Computed properties of Hf3NbAl2 (P-3m1)

The starting structure is a guess, made by putting other elements into another crystal's structure, and relaxing or resizing it with learned potentials.

Our DFT code relaxed the cell in r2SCAN, with our DFT code's soft PAW datasets, plane waves to 500 eV, Gaussian smearing of 0.1 eV. That geometry also served for the hybrid HSE06 (our DFT code). A copy was also relaxed with PBEsol (our DFT code).

Computing times, on virtual CPUs of a shared AMD EPYC server
Method | k-points | One run
r2SCAN (our DFT code) | 9×9×7 | 57 s on 1 CPU
r2SCAN (VASP) | 9×9×7 | not given
PBEsol (our DFT code) | 9×9×7 | 39 s on 1 CPU
SCAN+rVV10 (VASP) | 9×9×7 | not given
r2SCAN+D3(BJ) (our DFT code) | 9×9×7 | 38 s on 1 CPU
HSE06 (our DFT code) | 9×9×7 | 77 s on 8 CPUs
One run is the wall time to compute the 6-atom cell from scratch, at fixed geometry with those k-points, plus any analysis of its bands, orbitals and charges, which differs between methods.

HSE06 tends to make a metal's bands too wide and its moments too large, so a GGA is often nearer to measurement. The density of states is a broadened average over interpolated bands, and can be 20% or more from the value at the Fermi level itself.

data_Hf3NbAl2
_symmetry_space_group_name_H-M 'P-3m1'
_symmetry_Int_Tables_number 164
_cell_length_a 4.794
_cell_length_b 4.794
_cell_length_c 5.747
_cell_angle_alpha 90
_cell_angle_beta 90
_cell_angle_gamma 120
loop_
_atom_site_label
_atom_site_fract_x
_atom_site_fract_y
_atom_site_fract_z
Al1 0.6667 0.3333 0.2293
Nb1 0 0 0.5
Hf1 0 0 0
Hf2 0.3333 0.6667 0.2827

Property | Method and value
Formation energy (eV/atom) | r2SCAN gives −0.327, PBEsol gives −0.284
Volume per atom (Å³) | r2SCAN gives 19.06, PBEsol gives 18.64
Bulk modulus (GPa) | PBEsol gives 128
Density of states at E_F (states/eV per atom) | r2SCAN gives 0.85, HSE06 gives 0.72, PBEsol gives 0.87
Shear modulus (GPa) | PBEsol gives 61
Debye temperature from elasticity (K) | PBEsol gives 306

It has no band gap in r2SCAN, and the states at the Fermi level are mainly Hf d and Nb d. It has none in HSE06 either.

At 0 K, PBEsol finds no imaginary vibration at the zone centre.